Relaxed structures from a DFT study of these cases:
- N on O's site with added H near the interface of amorphous HfO2 on amorphous InGaZn4O7
- N on O's site near the interface of amorphous HfO2 on amorphous InGaZn4O7

They can include metastable forms and reference structures, such as a clean host or a free molecule. Learned potentials proposed many of the starting structures, and made any amorphous part.

A periodic cell (Ga11HHf40In11NO156Zn44, charge +4), relaxed in r2SCAN:
264
Lattice="11 0 0 0 11 0 0 0 26.5684" pbc="T T T"
O 4.44 8.644 0.033
O 2.988 6.49 0.599
O 10.963 7.168 0.558
In 1.471 2.608 0.831
O 6.784 9.017 0.9
O 9.723 9.539 0.898
Zn 0.111 10.876 1.024
Zn 7.326 7.152 1.108
O 1.918 10.059 1.094
O 6.171 5.586 1.288
Zn 2.886 8.424 1.31
O 5.188 0.028 1.481
Zn 5.865 1.86 1.464
O 1.308 4.557 1.475
In 7.982 10.561 1.586
Zn 4.392 5.97 1.931
Zn 3.319 0.115 2.042
O 10.825 1.635 1.997
Zn 10.136 7.935 2.198
O 7.752 1.497 2.268
O 2.59 1.881 2.452
Zn 5.538 9.213 2.468
O 5.3 3.329 2.563
O 8.838 4.161 2.678
Zn 6.868 4.399 2.701
O 4.238 7.849 2.742
Ga 9.254 2.402 2.754
O 8.382 7.283 2.798
Zn 1.426 5.207 3.253
O 3.407 5.485 3.623
O 7.023 9.997 3.588
Zn 0.937 1.857 3.687
O 0.043 6.493 3.682
In 3.669 3.24 3.756
O 10.244 9.162 3.927
O 3.933 10.555 3.905
In 8.975 5.717 4.137
Zn 5.71 0.235 4.382
O 1.658 3.533 4.448
Ga 3.688 7.175 4.429
Zn 8.148 8.667 4.428
O 9.89 1.874 4.488
O 7.007 4.889 4.637
O 2.164 8.327 4.551
Zn 10.082 10.942 4.666
Ga 0.374 7.927 4.794
O 1.234 0.31 5.046
O 4.957 2.056 5.035
Ga 2.693 10.039 5.102
Zn 6.287 3.369 5.478
O 8.185 7.199 5.701
O 4.99 7.406 5.687
Zn 0.899 4.611 5.946
O 9.921 4.918 5.887
Zn 9.449 3.024 6.081
Zn 6.441 6.143 6.102
O 8.866 10.44 6.099
O 5.935 10.851 6.396
O 2.143 5.944 6.506
Ga 1.136 1.324 6.61
O 0.004 7.898 6.589
Zn 4.605 1.32 6.787
O 7.664 2.419 6.758
Zn 5.29 8.99 6.755
O 3.269 9.564 6.814
Ga 7.621 0.506 6.907
O 5.288 4.482 6.926
O 0.318 2.905 6.957
In 9.368 6.516 7.337
Zn 10.098 9.519 7.299
O 2.79 1.167 7.418
Zn 3.619 5.215 7.468
O 0.237 0.113 7.718
Zn 1.785 7.46 7.678
O 7.538 5.509 8.077
In 6.533 3.619 8.448
O 6.277 8.299 8.392
Ga 2.544 10.407 8.354
O 5.139 2.004 8.592
O 7.664 0.238 8.72
Zn 0.551 3.835 8.723
O 9.364 8.364 8.746
O 10.627 5.546 8.755
O 3.48 6.79 8.893
O 1.516 8.945 8.932
O 2.507 4.03 9.023
Zn 3.244 2.26 9.252
Ga 0.166 0.861 9.406
Zn 4.534 8.306 9.424
Zn 5.73 0.434 9.515
O 4.132 10.207 9.504
In 6.607 6.425 9.706
In 7.681 9.294 9.744
O 1.969 0.719 9.829
O 10.535 2.507 9.79
O 5.289 4.794 10.183
In 10.883 8.874 10.276
Zn 8.254 1.288 10.412
O 10.044 10.838 10.404
O 7.301 3.012 10.466
In 3.24 5.437 10.468
Ga 10.193 5.853 10.485
O 8.345 6.063 10.931
O 5.876 8.012 10.94
O 6.865 10.906 11.031
O 0.426 7.055 11.142
O 3.986 1.859 11.297
In 3.215 10.797 11.346
Zn 5.5 3.198 11.408
O 8.863 8.824 11.502
Zn 8.356 4.185 11.629
Zn 10.679 2.518 11.735
O 10.372 4.455 11.707
O 1.497 9.704 11.928
O 2.255 4.54 12.153
O 3.627 6.813 12.19
Zn 1.95 7.85 12.203
Zn 2.549 2.634 12.33
Zn 9.352 10.55 12.261
O 9.021 1.503 12.442
Zn 8.244 7.34 12.554
Ga 5.038 7.931 12.662
O 4.513 9.853 12.761
Zn 6.424 10.451 12.788
O 0.916 1.687 12.962
Zn 0.517 5.361 13.057
O 5.133 3.888 13.285
O 6.483 6.961 13.427
O 8.204 4.081 13.575
Zn 3.5 5.149 13.558
Zn 1.017 10.713 13.659
O 6.103 1.119 13.833
O 1.346 7.023 13.848
O 9.502 6.632 13.883
O 10.144 9.895 13.944
Zn 6.509 5.045 13.953
Ga 8.614 2.348 14.064
O 7.198 9.452 14.234
O 2.914 2.66 14.309
Zn 10.722 8.028 14.354
O 10.934 4.219 14.611
O 4.511 8.095 14.694
N 6.952 1.692 14.818
O 2.22 9.585 14.797
Zn 4.131 10.105 14.841
Hf 4.79 2.402 14.866
Hf 0.975 2.511 15.015
Hf 9.291 5.218 15.333
O 9.766 1.761 15.395
O 3.089 5.615 15.402
Hf 2.58 7.59 15.441
Hf 8.742 10.148 15.395
Hf 6.517 7.762 15.512
O 1.112 0.648 15.569
O 7.261 5.832 15.622
O 7.327 0.781 15.941
O 4.543 0.683 16.056
O 8.48 8.27 16.11
O 5.072 3.82 16.172
O 0.674 8.009 16.2
O 8.237 3.736 16.292
O 1.854 3.214 16.745
O 10.194 9.95 16.714
Hf 1.279 10.123 16.822
O 5.905 9.214 16.875
O 5.415 6.648 17.01
O 9.851 5.974 17.092
O 2.969 8.83 17.114
Hf 3.355 4.661 17.216
H 2.953 0.965 17.44
Hf 8.866 2.107 17.369
Hf 6.667 4.771 17.446
Hf 5.85 0.136 17.61
Hf 10.153 7.928 17.566
O 2.209 0.692 18.005
O 10.465 0.989 18.207
O 10.274 3.489 18.18
O 2.965 6.35 18.236
Hf 4.503 7.98 18.18
O 7.8 0.384 18.347
O 7.362 3.01 18.437
Hf 0.947 2.366 18.527
O 4.92 4.39 18.548
O 7.728 5.937 18.743
O 0.43 9.365 18.695
O 8.785 8.706 18.87
O 4.792 9.973 18.898
O 5.183 1.56 19.125
O 2.361 3.913 19.116
Hf 9.592 5.187 19.248
O 0.203 6.768 19.192
Hf 9.487 10.603 19.497
O 5.657 7.519 19.81
Hf 4.218 3.344 20.129
Hf 1.815 5.74 20.113
Hf 7.702 7.76 20.293
Hf 7.252 2.181 20.386
Hf 4.438 0.064 20.526
O 0.746 2.063 20.49
O 8.679 3.815 20.506
Hf 1.189 8.933 20.485
O 9.05 1.278 20.553
O 2.78 7.619 20.595
O 2.468 10.453 20.575
O 0.026 4.696 20.721
O 9.037 6.492 20.944
O 10.918 10.463 21.035
O 5.916 3.546 21.115
O 3.448 1.75 21.195
O 3.53 5.001 21.193
O 8.418 9.619 21.177
O 6.308 0.546 21.263
Hf 10.108 2.821 21.55
Hf 4.747 7.476 21.678
Hf 1.662 0.834 21.921
O 4.768 9.551 21.852
O 0.016 8.04 22.031
O 6.772 8.086 22.134
O 1.424 5.976 22.305
Hf 10.207 5.983 22.543
O 7.835 2.569 22.585
O 5.805 5.971 22.568
Hf 6.667 10.127 22.681
O 10.844 1.225 22.897
O 1.717 3.179 22.861
Hf 9.992 9.92 22.866
Hf 6.581 4.165 23.001
O 1.613 9.771 22.986
Hf 2.9 4.642 23.142
O 10.324 4.011 23.191
O 3.617 7.397 23.347
O 8.301 5.546 23.459
Hf 1.582 7.749 23.474
O 8.361 10.954 23.49
O 4.638 3.561 23.608
O 8.924 8.307 23.737
O 2.369 1.006 23.854
O 5.786 0.662 24.132
Hf 7.163 7.171 24.092
Hf 0.545 2.487 24.504
O 10.972 6.774 24.473
O 6.146 8.975 24.453
Hf 7.777 1.535 24.634
Hf 4.106 1.949 24.847
O 2.448 5.74 24.791
O 10.808 9.767 24.779
O 7.231 3.609 24.946
Zn 9.178 4.174 24.921
O 9.571 2.137 25.076
Hf 1.895 10.46 25.15
O 5.657 6.133 25.185
O 2.151 8.417 25.295
Hf 3.958 7.157 25.429
O 2.438 3.005 25.535
O 3.754 0.098 25.744
O 0.022 4.145 25.735
Hf 9.88 8.176 25.669
O 8.201 7.11 25.906
Hf 5.619 10.221 26.031
O 0.832 0.985 26.056
O 7.355 0.387 26.252
Zn 5.964 4.438 26.256
O 5.175 2.637 26.353
Hf 1.114 5.709 26.397

A periodic cell (Ga11HHf40In11NO156Zn44, charge +2), relaxed in r2SCAN:
264
Lattice="11 0 0 0 11 0 0 0 26.5684" pbc="T T T"
O 4.432 8.646 0.065
O 10.967 7.148 0.541
O 2.991 6.49 0.618
In 1.479 2.562 0.855
O 6.793 9 0.893
O 9.731 9.518 0.885
Zn 0.137 10.838 1.036
Zn 7.344 7.135 1.099
O 1.915 10.03 1.224
O 6.187 5.569 1.296
Zn 2.889 8.407 1.357
O 5.19 0.01 1.49
Zn 5.885 1.836 1.451
O 1.314 4.525 1.478
In 7.996 10.542 1.578
Zn 4.417 5.983 1.939
O 10.85 1.602 2.018
Zn 3.334 0.087 2.098
Zn 10.158 7.925 2.185
O 7.777 1.472 2.285
O 2.613 1.862 2.479
Zn 5.552 9.185 2.469
O 5.345 3.294 2.575
O 8.881 4.138 2.667
Zn 6.905 4.379 2.694
Ga 9.282 2.376 2.771
O 8.41 7.26 2.781
O 4.25 7.832 2.78
Zn 1.451 5.191 3.248
O 3.434 5.46 3.612
O 7.049 9.971 3.577
Zn 0.964 1.835 3.721
O 0.082 6.507 3.658
In 3.705 3.224 3.76
O 10.253 9.168 3.925
O 3.969 10.554 3.954
In 9.022 5.701 4.126
Zn 5.76 0.224 4.387
O 1.691 3.528 4.442
Zn 8.18 8.655 4.425
O 9.92 1.863 4.508
Ga 3.679 7.131 4.476
O 7.066 4.855 4.629
O 2.186 8.336 4.556
Zn 10.092 10.93 4.724
Ga 0.395 7.94 4.783
O 4.993 2.043 5.042
O 1.255 0.293 5.084
Ga 2.725 10.03 5.145
Zn 6.332 3.344 5.48
O 8.244 7.18 5.673
O 5.039 7.383 5.666
Zn 0.981 4.63 5.947
O 9.995 4.92 5.868
Zn 9.507 3.029 6.106
Zn 6.497 6.124 6.084
O 8.882 10.405 6.149
O 2.247 6.002 6.404
O 5.986 10.835 6.386
O 0.048 7.91 6.581
Ga 1.156 1.312 6.654
Zn 5.343 8.975 6.724
Zn 4.645 1.279 6.788
O 7.726 2.384 6.776
O 0.39 2.933 6.943
O 5.334 4.48 6.898
O 3.304 9.524 6.851
Ga 7.65 0.471 6.983
In 9.446 6.53 7.323
O 2.824 1.132 7.427
Zn 10.155 9.522 7.369
Zn 3.667 5.23 7.461
Zn 1.874 7.512 7.64
O 0.15 0.199 7.74
O 7.635 5.451 7.966
O 6.341 8.289 8.305
In 6.576 3.583 8.416
Ga 2.63 10.399 8.431
O 5.207 1.971 8.548
Zn 0.609 3.848 8.723
O 7.644 0.212 8.814
O 10.692 5.56 8.75
O 9.387 8.35 8.774
O 2.574 4.066 8.924
O 3.496 6.816 8.863
O 1.484 8.99 8.886
Zn 3.281 2.281 9.22
Zn 4.616 8.302 9.368
Ga 0.215 0.869 9.461
O 4.197 10.198 9.548
In 6.73 6.372 9.573
Zn 5.738 0.488 9.665
O 2.02 0.687 9.844
O 10.66 2.544 9.824
In 7.674 9.278 9.797
O 5.341 4.813 10.068
In 10.923 8.904 10.331
O 7.363 3.064 10.435
In 3.277 5.42 10.442
O 10.072 10.849 10.434
Zn 8.241 1.312 10.496
Ga 10.261 5.878 10.486
O 6.063 7.918 10.79
O 8.406 6.06 10.894
O 4.022 1.989 11.095
O 0.496 7.079 11.144
O 6.846 0.001 11.239
Zn 5.552 3.268 11.353
O 8.874 8.824 11.51
In 3.322 10.883 11.457
Zn 8.412 4.207 11.666
O 10.419 4.501 11.731
Zn 10.759 2.572 11.773
O 1.561 9.74 11.952
O 2.294 4.494 12.109
O 3.675 6.736 12.113
Zn 2.075 7.889 12.213
Zn 9.236 10.594 12.249
O 9.082 1.59 12.411
Zn 2.719 2.585 12.411
Ga 5.162 7.78 12.429
Zn 8.235 7.325 12.541
O 4.558 9.495 12.472
O 1.01 1.73 12.979
Zn 0.625 5.383 13.043
Zn 6.193 10.824 13.084
O 5.215 3.787 13.229
O 6.458 6.912 13.411
O 4.281 0.73 13.529
O 8.205 4.091 13.6
Zn 3.497 4.966 13.63
Zn 0.96 10.77 13.638
O 1.368 7.065 13.829
O 9.474 6.688 13.902
O 10.081 9.94 13.903
Zn 6.465 4.987 14.04
Ga 8.479 2.306 14.068
Zn 10.738 8.08 14.292
O 7.042 9.446 14.259
O 2.931 2.959 14.394
Zn 3.932 9.999 14.372
N 6.931 1.326 14.622
O 10.977 4.319 14.624
O 4.41 8.117 14.822
O 2.087 9.573 14.827
Hf 4.817 2.238 14.864
Hf 0.993 2.594 15.004
Hf 9.278 5.241 15.309
Hf 8.631 10.178 15.328
O 9.742 1.871 15.378
O 3.059 5.637 15.407
Hf 2.529 7.585 15.508
Hf 6.413 7.801 15.503
O 1.108 0.72 15.555
O 7.246 5.897 15.621
O 7.342 0.797 16.008
O 5.115 3.898 16.06
O 8.402 8.319 16.113
O 0.584 8.032 16.194
O 8.186 3.783 16.281
O 4.563 1.008 16.42
O 10.11 10.021 16.65
O 1.809 3.25 16.785
Hf 1.208 10.168 16.788
O 5.861 9.226 16.943
O 5.383 6.654 17.048
O 9.807 6.011 17.102
Hf 3.369 4.625 17.159
O 2.856 8.838 17.201
Hf 8.834 2.133 17.322
Hf 6.627 4.794 17.406
H 2.951 0.95 17.492
Hf 10.033 7.995 17.498
Hf 5.843 0.162 17.672
O 2.15 0.708 18.004
O 10.416 1.023 18.215
O 10.254 3.523 18.165
O 2.926 6.298 18.203
Hf 4.468 8.033 18.173
O 7.343 3.047 18.419
O 7.774 0.482 18.458
Hf 0.921 2.386 18.526
O 4.901 4.333 18.518
O 0.302 9.425 18.664
O 7.705 5.973 18.769
O 8.706 8.756 18.871
O 4.749 10.001 18.947
O 2.355 3.88 19.156
Hf 9.567 5.202 19.234
O 0.224 6.841 19.238
O 5.22 1.575 19.252
Hf 9.466 10.631 19.494
O 5.624 7.53 19.808
Hf 4.214 3.327 20.124
Hf 1.828 5.742 20.062
Hf 7.231 2.15 20.334
Hf 7.673 7.738 20.269
Hf 1.128 8.877 20.393
O 0.711 2.063 20.506
O 8.658 3.801 20.487
O 2.774 7.625 20.549
Hf 4.418 0.051 20.584
O 9.03 1.251 20.627
O 2.439 10.401 20.566
O 0.001 4.712 20.717
O 9.032 6.498 20.941
O 10.922 10.444 21.034
O 5.919 3.521 21.124
O 3.399 1.736 21.2
O 3.564 5.049 21.168
O 8.42 9.601 21.218
O 6.306 0.519 21.308
Hf 10.068 2.81 21.553
Hf 4.726 7.453 21.664
Hf 1.627 0.79 21.885
O 4.746 9.527 21.895
O 0.009 8.057 22.025
O 6.752 8.058 22.124
O 1.425 5.999 22.288
Hf 10.23 5.962 22.5
O 7.851 2.564 22.613
O 5.784 5.954 22.592
Hf 6.671 10.096 22.688
Hf 9.957 9.913 22.843
O 10.845 1.222 22.907
O 1.748 3.263 22.922
Hf 6.588 4.146 22.992
O 1.638 9.788 23.018
Hf 2.947 4.71 23.125
O 10.324 4.003 23.188
O 3.591 7.35 23.338
O 8.298 5.535 23.439
Hf 1.564 7.764 23.463
O 8.348 10.944 23.519
O 4.644 3.556 23.62
O 8.888 8.309 23.743
O 2.357 1.037 23.827
Hf 7.147 7.145 24.083
O 5.775 0.651 24.162
Hf 0.562 2.5 24.496
O 10.97 6.771 24.45
O 6.121 8.948 24.467
Hf 7.779 1.539 24.639
Hf 4.092 1.949 24.846
O 2.458 5.723 24.82
O 10.801 9.734 24.756
Zn 9.176 4.177 24.907
O 7.227 3.613 24.956
O 9.572 2.138 25.079
Hf 1.879 10.466 25.087
O 5.639 6.137 25.207
O 2.161 8.429 25.285
Hf 3.943 7.173 25.44
O 2.432 2.97 25.589
Hf 9.875 8.151 25.648
O 3.729 0.084 25.735
O 0.015 4.146 25.73
O 8.204 7.068 25.895
Hf 5.605 10.22 26.031
O 0.825 0.952 26.052
O 7.34 0.393 26.272
Zn 5.951 4.433 26.254
O 5.168 2.629 26.359
Hf 1.121 5.681 26.406

A periodic cell (Ga11HHf40In11NO156Zn44, charge +1, net moment 1 μB), relaxed in r2SCAN:
264
Lattice="11 0 0 0 11 0 0 0 26.5684" pbc="T T T"
O 4.41 8.611 0.125
O 10.96 7.115 0.55
O 2.969 6.466 0.655
In 1.481 2.515 0.85
O 6.787 8.97 0.916
O 9.726 9.495 0.873
Zn 7.35 7.109 1.113
Zn 0.157 10.79 1.053
O 6.187 5.549 1.315
Zn 5.911 1.797 1.437
Zn 2.877 8.366 1.435
O 1.889 9.975 1.402
O 1.291 4.476 1.476
O 5.187 10.979 1.523
In 7.999 10.514 1.587
O 10.863 1.571 2.026
Zn 4.435 6.006 1.968
Zn 3.337 0.058 2.138
Zn 10.171 7.92 2.176
O 7.804 1.443 2.312
O 2.633 1.853 2.477
Zn 5.548 9.14 2.503
O 5.402 3.244 2.587
O 8.907 4.125 2.676
Zn 6.933 4.364 2.695
Ga 9.305 2.361 2.776
O 8.429 7.255 2.786
O 4.246 7.801 2.863
Zn 1.473 5.174 3.222
O 3.454 5.419 3.609
O 7.052 9.956 3.583
Zn 0.99 1.836 3.716
In 3.736 3.211 3.74
O 0.115 6.506 3.65
O 10.264 9.175 3.906
O 3.992 10.575 3.998
In 9.051 5.706 4.121
Zn 5.788 0.237 4.376
O 1.72 3.522 4.441
Zn 8.211 8.678 4.443
O 9.958 1.876 4.517
O 7.097 4.877 4.624
Ga 3.629 7.052 4.585
O 2.195 8.351 4.561
Zn 10.138 10.939 4.713
Ga 0.407 7.955 4.763
O 5.026 2.056 5.037
O 1.274 0.296 5.087
Ga 2.741 10.03 5.16
Zn 6.366 3.358 5.463
O 8.278 7.195 5.673
O 5.052 7.376 5.706
Zn 1.047 4.682 5.916
O 10.051 4.957 5.866
Zn 9.56 3.064 6.102
Zn 6.532 6.14 6.087
O 8.901 10.395 6.108
O 2.373 6.086 6.265
O 6.007 10.847 6.385
Ga 1.184 1.347 6.638
O 0.097 7.936 6.571
O 7.764 2.418 6.739
Zn 5.372 8.984 6.722
Zn 4.674 1.305 6.775
Ga 7.691 0.5 6.932
O 0.456 2.987 6.925
O 5.356 4.493 6.879
O 3.29 9.489 6.877
In 9.475 6.568 7.322
O 2.852 1.131 7.404
Zn 10.199 9.559 7.36
Zn 3.709 5.287 7.452
Zn 1.992 7.662 7.534
O 0.123 0.279 7.711
O 7.638 5.506 7.967
O 6.358 8.342 8.328
In 6.593 3.631 8.405
O 5.222 2.01 8.53
Ga 2.655 10.455 8.457
O 7.705 0.268 8.749
Zn 0.64 3.885 8.711
O 10.696 5.577 8.741
O 9.412 8.383 8.749
O 3.506 6.9 8.819
O 2.607 4.135 8.873
O 1.475 9.07 8.855
Zn 3.312 2.346 9.208
Ga 0.228 0.924 9.441
Zn 4.639 8.368 9.41
Zn 5.763 0.498 9.589
In 6.734 6.438 9.584
O 4.191 10.255 9.583
O 2.034 0.776 9.835
O 10.662 2.598 9.799
In 7.719 9.328 9.785
O 5.329 4.886 10.04
In 10.949 8.934 10.312
Zn 8.245 1.349 10.444
O 7.348 3.113 10.419
In 3.272 5.528 10.409
O 10.109 10.872 10.399
Ga 10.268 5.912 10.47
O 6.047 7.969 10.822
O 8.415 6.116 10.882
O 4.027 2.085 11.097
O 0.516 7.109 11.111
O 6.901 10.957 11.094
Zn 5.544 3.355 11.341
In 3.311 0.001 11.521
O 8.927 8.853 11.498
Zn 8.388 4.269 11.654
O 10.389 4.547 11.729
Zn 10.717 2.622 11.755
O 2.242 4.639 12.024
O 1.597 9.788 11.95
O 3.701 6.856 12.115
Zn 2.052 7.939 12.21
Zn 9.366 10.621 12.239
O 9.065 1.603 12.314
Zn 2.63 2.732 12.303
Ga 5.181 7.907 12.507
O 4.705 9.696 12.509
Zn 8.288 7.38 12.558
O 0.99 1.809 12.936
Zn 6.349 10.801 12.957
Zn 0.494 5.478 13.076
O 5.134 3.941 13.189
O 6.515 6.995 13.418
O 3.7 0.839 13.604
O 8.166 4.11 13.579
Zn 3.421 5.178 13.568
Zn 1.009 10.844 13.675
O 1.382 7.098 13.817
N 6.532 1.539 13.901
Ga 8.288 2.276 13.927
O 9.544 6.673 13.893
O 10.161 9.97 13.88
Zn 6.456 5.059 14.005
O 2.872 3.224 14.278
Zn 10.747 8.132 14.348
O 7.145 9.536 14.258
Zn 3.945 10.081 14.389
O 10.896 4.271 14.635
Hf 4.687 2.337 14.675
O 4.46 8.19 14.743
Hf 1.065 2.668 14.947
O 2.092 9.642 14.889
O 9.392 1.567 15.234
Hf 9.255 5.26 15.354
O 3.089 5.722 15.431
Hf 8.702 10.32 15.357
Hf 2.542 7.662 15.508
Hf 6.471 7.852 15.524
O 1.002 0.82 15.555
O 7.244 5.899 15.621
O 5.064 3.826 16.035
O 8.424 8.358 16.13
O 0.614 7.937 16.206
O 8.189 3.757 16.259
O 7.429 0.549 16.425
O 4.512 0.966 16.378
O 10.199 9.999 16.616
O 1.858 3.27 16.742
H 3.653 1.019 16.866
Hf 1.271 10.26 16.854
O 5.383 6.622 17.032
O 5.836 9.18 16.97
Hf 3.373 4.636 17.147
O 9.798 6.031 17.135
O 2.884 8.817 17.229
Hf 8.731 2.063 17.266
Hf 6.607 4.739 17.405
Hf 10.047 8.04 17.481
Hf 5.922 0.093 17.763
O 2.058 0.72 17.973
O 10.272 3.509 18.074
Hf 4.474 7.964 18.208
O 10.232 1.022 18.258
O 2.962 6.268 18.278
O 7.271 2.922 18.381
Hf 0.942 2.3 18.479
O 4.893 4.286 18.508
O 0.29 9.431 18.666
O 7.689 5.841 18.758
O 7.603 0.381 18.925
O 8.714 8.707 18.915
O 4.814 9.89 19.023
O 5.132 1.498 19.245
O 2.342 3.823 19.15
Hf 9.574 5.112 19.195
O 0.3 6.875 19.322
Hf 9.435 10.609 19.581
O 5.64 7.43 19.837
Hf 4.205 3.245 20.105
Hf 1.85 5.685 20.078
Hf 7.67 7.693 20.306
Hf 7.248 2.033 20.372
O 8.684 3.671 20.419
Hf 1.091 8.774 20.374
O 0.701 1.988 20.482
O 2.78 7.576 20.602
O 2.421 10.323 20.553
Hf 4.383 10.984 20.603
O 10.994 4.67 20.706
O 9.045 1.158 20.82
O 9.015 6.419 20.931
O 5.911 3.452 21.11
O 10.919 10.357 21.068
O 3.367 1.681 21.214
O 3.558 4.979 21.186
O 8.391 9.534 21.282
O 6.225 0.504 21.411
Hf 10.104 2.76 21.545
Hf 4.706 7.402 21.683
Hf 1.614 0.713 21.865
O 4.722 9.464 21.931
O 10.982 8.004 22.059
O 6.731 8.002 22.159
O 1.412 5.949 22.308
Hf 10.226 5.913 22.487
O 5.753 5.9 22.629
O 7.813 2.522 22.652
Hf 6.628 10.045 22.734
O 10.859 1.171 22.928
O 1.723 3.242 22.936
Hf 9.911 9.873 22.857
Hf 6.549 4.086 22.99
O 1.669 9.734 23.024
Hf 2.943 4.67 23.141
O 10.305 3.957 23.185
O 8.283 5.497 23.44
O 3.578 7.289 23.366
Hf 1.553 7.719 23.471
O 4.626 3.493 23.631
O 8.312 10.898 23.563
O 2.37 0.999 23.81
O 8.855 8.272 23.778
Hf 7.123 7.086 24.106
O 5.743 0.595 24.221
Hf 0.551 2.463 24.496
O 10.961 6.726 24.468
O 6.084 8.896 24.509
Hf 7.762 1.515 24.654
O 10.799 9.681 24.746
Hf 4.079 1.893 24.86
Zn 9.155 4.147 24.897
O 2.457 5.678 24.852
O 7.202 3.587 24.975
Hf 1.865 10.429 25.043
O 9.557 2.1 25.089
O 5.613 6.107 25.245
O 2.153 8.401 25.297
Hf 3.921 7.15 25.475
O 2.412 2.924 25.587
Hf 9.862 8.106 25.649
O 10.996 4.111 25.728
O 3.69 0.036 25.775
O 8.198 7.01 25.913
O 0.823 0.893 26.055
Hf 5.579 10.183 26.068
O 7.305 0.387 26.312
Zn 5.927 4.402 26.274
O 5.136 2.603 26.379
Hf 1.103 5.642 26.409
